Relaxed structures: P4/nmm SnO(001) on Fm-3m AgCl(100)

1 cell of SnO(001) on 1 of AgCl(100), with [010] along [011]; the film is strained by +2.5% and +2.5% in the plane and −0.7% along its normal. The learned potential PET-MAD placed the film on the substrate, for up to three pairs of terminations. DFT then relaxed up to 6 Å on each side of the interface, with the rest of the substrate held and the rest of the film rigid, and the same atoms of each slab alone.

The interface (8 Ag, 8 Cl, 10 O and 10 Sn atoms), relaxed in r2SCAN+rVV10:
36
Lattice="3.8906 0 0 0 3.8906 0 0 0 57.6" pbc="T T F"
Cl 0.009 0.025 6.966
Ag 1.954 1.965 7.176
Ag 0.022 0.02 9.746
Cl 1.968 1.969 9.875
Cl 0 0 12.594
Ag 1.945 1.945 12.594
Ag 0 0 15.345
Cl 1.945 1.945 15.345
Cl 0 0 18.096
Ag 1.945 1.945 18.096
Ag 0 0 20.847
Cl 1.945 1.945 20.847
Ag 1.892 1.875 23.589
Cl 3.839 3.823 23.613
Cl 1.873 1.857 26.298
Ag 3.821 3.801 26.398
Sn 3.804 3.795 29.151
O 3.803 1.849 30.256
O 1.858 3.794 30.256
Sn 1.858 1.849 31.375
Sn 3.802 3.794 33.849
O 3.801 1.847 34.973
O 1.856 3.795 34.973
Sn 1.856 1.849 36.096
Sn 3.802 3.794 38.585
O 3.801 1.847 39.709
O 1.856 3.795 39.709
Sn 1.856 1.849 40.831
Sn 3.802 3.794 43.321
O 3.801 1.847 44.444
O 1.856 3.795 44.445
Sn 1.856 1.849 45.567
Sn 3.799 3.799 48.221
O 1.851 3.796 49.337
O 3.787 1.854 49.368
Sn 1.844 1.851 50.479

The strained slab of P4/nmm SnO(001) alone (10 O and 10 Sn atoms), relaxed in r2SCAN+rVV10:
20
Lattice="3.8906 0 0 0 3.8906 0 0 0 34.56" pbc="T T F"
Sn 3.798 3.781 6.683
O 3.801 1.835 7.809
O 1.851 3.787 7.804
Sn 1.856 1.84 8.923
Sn 3.798 3.783 11.41
O 3.797 1.836 12.534
O 1.852 3.784 12.534
Sn 1.852 1.838 13.657
Sn 3.798 3.783 16.146
O 3.797 1.836 17.27
O 1.852 3.784 17.27
Sn 1.852 1.838 18.392
Sn 3.798 3.783 20.882
O 3.797 1.836 22.005
O 1.852 3.784 22.006
Sn 1.852 1.838 23.128
Sn 3.795 3.788 25.782
O 3.783 1.843 26.929
O 1.847 3.785 26.898
Sn 1.84 1.84 28.04
